Relaxed surfaces of Ba2Nd2Fe4O11 (Cmmm)

Miller indices refer to the conventional cell with roughly a = 8.1 Å, b = 15.8 Å, c = 4.0 Å. A slab's termination, or an adsorbate's site, needn't be the most stable one. Unless it was free, the lattice is the bulk crystal's, which may come from another functional.

A (201) slab (8 Ba, 16 Fe, 8 Nd and 44 O atoms), relaxed in r2SCAN with the first 30 atoms held:
76
Lattice="9.5611 0 0 -3.0673 9.0557 0 0 0 26.9405" pbc="T T F"
Nd 4.066 5.671 11.972
O 5.506 1.076 12.078
Fe 3.958 2.186 12.078
Ba 7.16 3.318 12.078
Fe 0.801 4.45 12.078
O -0.747 5.56 12.078
Fe 7.195 6.722 12.078
Ba 0.846 7.846 12.078
O 5.626 7.846 12.078
Fe 4.058 8.971 12.078
Nd 0.693 0.966 12.184
O 2.914 1.249 13.417
O 0.248 3.16 13.417
O 7.99 0.97 13.47
O 4.344 3.584 13.47
O 2.001 5.265 13.47
O 6.098 5.688 13.523
O 3.432 7.6 13.523
O -1.645 7.879 13.47
Nd 5.653 7.883 14.757
O 0.719 1.003 14.863
Ba 5.5 1.003 14.863
Fe 8.712 2.127 14.863
O 7.093 3.288 14.863
Fe 5.545 4.398 14.863
Ba -0.815 5.531 14.863
Fe 2.387 6.663 14.863
O 0.839 7.773 14.863
Fe -0.78 8.934 14.863
Nd 2.279 3.178 14.969
Ba 5.234 1.086 7.76
O 2.462 0.891 7.999
O 4.234 3.312 8.034
O 7.737 0.466 8.08
O 0.019 3.137 8.306
O 4.121 6.014 8.86
Fe 8.271 2.009 8.984
O 0.981 7.679 8.982
Nd 2.188 2.888 9.119
O 6.833 3.232 9.221
Fe 5.169 4.27 9.29
Ba -0.869 5.291 9.26
Fe 2.485 6.674 9.422
Fe -0.473 8.826 9.375
Nd 5.453 7.904 9.536
O -1.801 7.877 10.328
O 1.786 5.424 10.615
O 6.179 5.59 10.597
O 8.289 0.989 10.69
O 2.851 1.091 10.744
O 3.346 7.763 10.716
O 4.129 3.587 10.777
O 0.678 2.989 10.945
O 5.668 5.86 15.996
O 2.999 1.086 16.224
O 2.216 5.262 16.163
O 3.494 7.758 16.197
O 0.166 3.259 16.343
O 4.559 3.425 16.325
O -1.943 7.86 16.251
O 8.147 0.972 16.613
Nd 0.892 0.945 17.404
Fe 3.86 2.175 17.519
Fe 6.818 0.023 17.565
Ba 7.215 3.558 17.681
Fe 1.176 4.579 17.651
O -0.487 5.617 17.72
Nd 4.158 5.961 17.821
O 5.364 1.17 17.958
Fe -1.925 6.84 17.957
O 2.224 2.835 18.08
O 6.326 5.712 18.634
O 2.112 5.537 18.906
O 3.883 7.958 18.941
O -1.391 8.383 18.86
Ba 1.111 7.763 19.18
